Relaxed structures: Fm-3m LiH(100) on Fd-3m Si(100)

2 cells of LiH(100) on 1 of Si(100), with [010] along [011]; the film is strained by −3.8% and −3.8% in the plane and +1.6% along its normal. The learned potential PET-MAD placed the film on the substrate, for up to three pairs of terminations. DFT then relaxed up to 6 Å on each side of the interface, with the rest of the substrate held and the rest of the film rigid, and the same atoms of each slab alone.

The interface (20 H, 18 Li and 17 Si atoms), relaxed in r2SCAN+rVV10:
55
Lattice="3.8403 0 0 0 3.8403 0 0 0 56" pbc="T T F"
H 1.923 1.659 7.521
H 1.915 3.691 8.671
Si 1.92 2.223 8.895
Si 3.839 1.895 10.186
Si 0 3.818 11.542
Si 1.92 0.002 12.899
Si 1.92 1.92 14.253
Si 0 1.92 15.611
Si 0 0 16.969
Si 1.92 0 18.326
Si 1.92 1.92 19.684
Si 0 1.92 21.042
Si 0 0 22.4
Si 1.92 0 23.757
Si 1.92 1.92 25.115
Si 0.001 1.919 26.476
Si 3.796 3.839 27.834
Si 1.862 3.838 29.211
Si 2.673 1.917 30.321
H 1.943 1.917 31.854
Li 2.054 3.836 32.127
Li 0.188 1.916 32.346
H 0.127 3.836 32.558
Li 0.133 3.833 34.394
H 0.132 1.913 34.453
H 2.052 3.833 34.483
Li 2.054 1.913 34.595
Li 0.134 1.911 36.521
H 2.054 1.911 36.512
H 0.134 3.832 36.533
Li 2.054 3.832 36.512
H 0.135 1.91 38.538
Li 2.055 1.91 38.538
Li 0.135 3.831 38.538
H 2.055 3.831 38.538
Li 0.135 1.91 40.564
H 2.055 1.91 40.564
H 0.135 3.831 40.564
Li 2.055 3.831 40.564
H 0.135 1.91 42.59
Li 2.055 1.91 42.59
Li 0.135 3.831 42.59
H 2.055 3.831 42.59
Li 0.135 1.91 44.617
H 2.055 1.91 44.617
H 0.135 3.831 44.617
Li 2.055 3.831 44.617
H 0.138 1.912 46.62
Li 2.055 1.911 46.62
Li 0.135 3.831 46.62
H 2.058 3.832 46.62
Li 0.139 1.91 48.569
H 2.059 1.911 48.629
H 0.139 3.831 48.629
Li 2.059 3.83 48.569

The strained slab of Fm-3m LiH(100) alone (18 H and 18 Li atoms), relaxed in r2SCAN+rVV10:
36
Lattice="3.8403 0 0 0 3.8403 0 0 0 30.24" pbc="T T F"
Li 0.141 1.903 7.102
H 2.061 1.903 7.058
H 0.142 3.824 7.059
Li 2.061 3.824 7.103
H 0.141 1.903 9.069
Li 2.061 1.903 9.065
Li 0.141 3.823 9.065
H 2.061 3.823 9.07
Li 0.139 1.901 11.074
H 2.06 1.902 11.076
H 0.14 3.822 11.076
Li 2.06 3.821 11.073
H 0.139 1.901 13.076
Li 2.059 1.901 13.076
Li 0.139 3.821 13.076
H 2.059 3.821 13.076
Li 0.139 1.901 15.102
H 2.059 1.901 15.102
H 0.139 3.821 15.102
Li 2.059 3.821 15.102
H 0.139 1.901 17.128
Li 2.059 1.901 17.128
Li 0.139 3.821 17.128
H 2.059 3.821 17.128
Li 0.139 1.901 19.155
H 2.059 1.901 19.155
H 0.139 3.821 19.155
Li 2.059 3.821 19.155
H 0.142 1.902 21.158
Li 2.06 1.901 21.158
Li 0.14 3.821 21.158
H 2.062 3.822 21.158
Li 0.143 1.901 23.107
Li 2.063 3.821 23.107
H 2.063 1.902 23.167
H 0.143 3.822 23.167
